Monoclinic KIrTeSe from first principles

KIrTeSe was modelled from KIrS2 (R-3m; itself a constructed crystal) by replacing S by Te, then replacing 50% of the Te by Se in an ordered pattern.

How was it computed?
Structure relaxed by r2SCAN in the program VASP. Also run on that structure: the hybrid HSE06 (VASP). Relaxed separately: PBEsol (ABINIT) and the machine-learned potential MACE-MPA-0.

Computing times, on virtual CPUs of a shared Intel Xeon server
Method | k-points | One run
r2SCAN (VASP) | 6×4×6 | not given
r2SCAN (GPAW) | 6×4×6 | 7.9 min on 8 CPUs
PBEsol (ABINIT) | 6×4×6 | not given
LAK (VASP) | 6×4×6 | not given
HLE17 (VASP) | 6×4×6 | not given
PBEsol0 (VASP) | 4×2×4 | not given
HSE06 (VASP) | 4×2×4 | not given
MACE-MPA-0 | n/a | under 1 s on 1 CPU
One run is the wall time to compute the 8-atom cell from scratch, at fixed geometry with those k-points, plus any analysis of its bands, orbitals and charges, which differs between methods.

Spin-orbit coupling is left out of the properties listed below, though the crystal holds Ir and Te.

Where are the atoms?
data_KIrTeSe
_symmetry_space_group_name_H-M 'C2/m'
_symmetry_Int_Tables_number 12
_cell_length_a 14.873
_cell_length_b 4.007
_cell_length_c 6.906
_cell_angle_alpha 90
_cell_angle_beta 97.83
_cell_angle_gamma 90
loop_
_atom_site_label
_atom_site_fract_x
_atom_site_fract_y
_atom_site_fract_z
Se1 0.0771 0 0.8565
Te1 0.5915 0 0.3606
K1 0.2613 0 0.2286
Ir1 0 0.5 0
Ir2 0 0 0.5

What does the calculation predict?
Property | Method and value
Band gap (eV) | r2SCAN gives 1.13, HSE06 gives 1.74, PBEsol gives 0.78
Formation energy (eV/atom) | r2SCAN gives −0.680, PBEsol gives −0.511, MACE-MPA-0 gives −0.539
Volume per atom (Å³) | r2SCAN gives 25.48, PBEsol gives 25.00, MACE-MPA-0 gives 25.96
Bulk modulus (GPa) | MACE-MPA-0 gives 47
Harmonic-mean hole mass (m_e) | r2SCAN gives 0.98

In r2SCAN the gap is indirect; the conduction edge is mainly Ir d. HLE17 in the program VASP disagrees on the harmonic-mean hole mass, giving 1.26 m_e.

What is known of its stability?
At 0 K, MACE-MPA-0 finds no imaginary vibration in a supercell of 32 atoms. Its r2SCAN energy of mixing from KIrTe2 and KIrSe2 in the R-3m structure is +28 meV/atom.